Relaxed structures: P2/c InNbO4(110) on R-3c InF3(10-14)

1 cell of InNbO4(110) on 1 of InF3(10-14), with [001] along [1-210]; the film is strained by +1.8% and −1.3% in the plane and +0.0% along its normal. The learned potential PET-MAD placed the film on the substrate, for up to three pairs of terminations. DFT then relaxed up to 6 Å on each side of the interface, with the rest of the substrate held and the rest of the film rigid, and the same atoms of each slab alone.

The strained slab of P2/c InNbO4(110) alone (10 In, 10 Nb and 40 O atoms), relaxed in r2SCAN+rVV10:
60
Lattice="5.0827 0 0 0 7.6715 0 0 0 32" pbc="T T F"
O 2.745 3.745 6.787
O 2.264 0.194 6.859
In 2.455 5.808 7.397
Nb 2.741 1.962 7.469
O 4.457 1.595 7.875
O 0.6 5.184 8.025
O 1.901 2.225 9.116
O 3.449 6.149 9.218
In 0.077 1.333 9.819
Nb 0.018 5.154 9.764
O 4.365 3.428 10
O 0.963 7.108 10.019
O 1.642 4.825 10.829
O 3.383 0.811 10.896
In 2.605 2.97 11.107
Nb 2.584 6.788 11.071
O 4.176 5.753 11.604
O 0.863 1.918 11.782
O 1.849 6.86 12.808
O 3.565 3.019 12.972
Nb 0.08 1.965 13.501
In 0.092 5.818 13.468
O 4.403 0.252 13.684
O 1.041 3.95 13.716
O 1.685 1.663 14.571
O 3.404 5.356 14.603
Nb 2.643 3.644 14.788
In 2.632 7.465 14.821
O 4.246 2.591 15.314
O 0.878 6.421 15.483
O 1.899 3.694 16.522
O 3.615 7.525 16.686
In 0.142 2.652 17.182
Nb 0.131 6.47 17.215
O 1.092 0.783 17.43
O 4.453 4.757 17.398
O 3.454 2.19 18.317
O 1.735 6.168 18.285
Nb 2.693 0.478 18.502
In 2.682 4.299 18.535
O 4.296 7.097 19.028
O 0.928 3.255 19.197
O 1.91 0.52 20.223
O 3.679 4.354 20.392
Nb 0.19 3.323 20.932
In 0.168 7.141 20.89
O 4.475 1.627 21.113
O 1.132 5.293 21.175
O 1.815 3.006 21.978
O 3.495 6.687 21.996
In 2.692 1.112 22.178
Nb 2.761 4.961 22.234
O 4.415 3.966 22.785
O 0.873 0.224 22.877
O 2.181 4.939 23.97
O 3.389 0.845 24.12
Nb 0.025 0.484 24.523
In 0.328 4.309 24.596
O 0.503 2.249 25.141
O 0.03 6.371 25.199
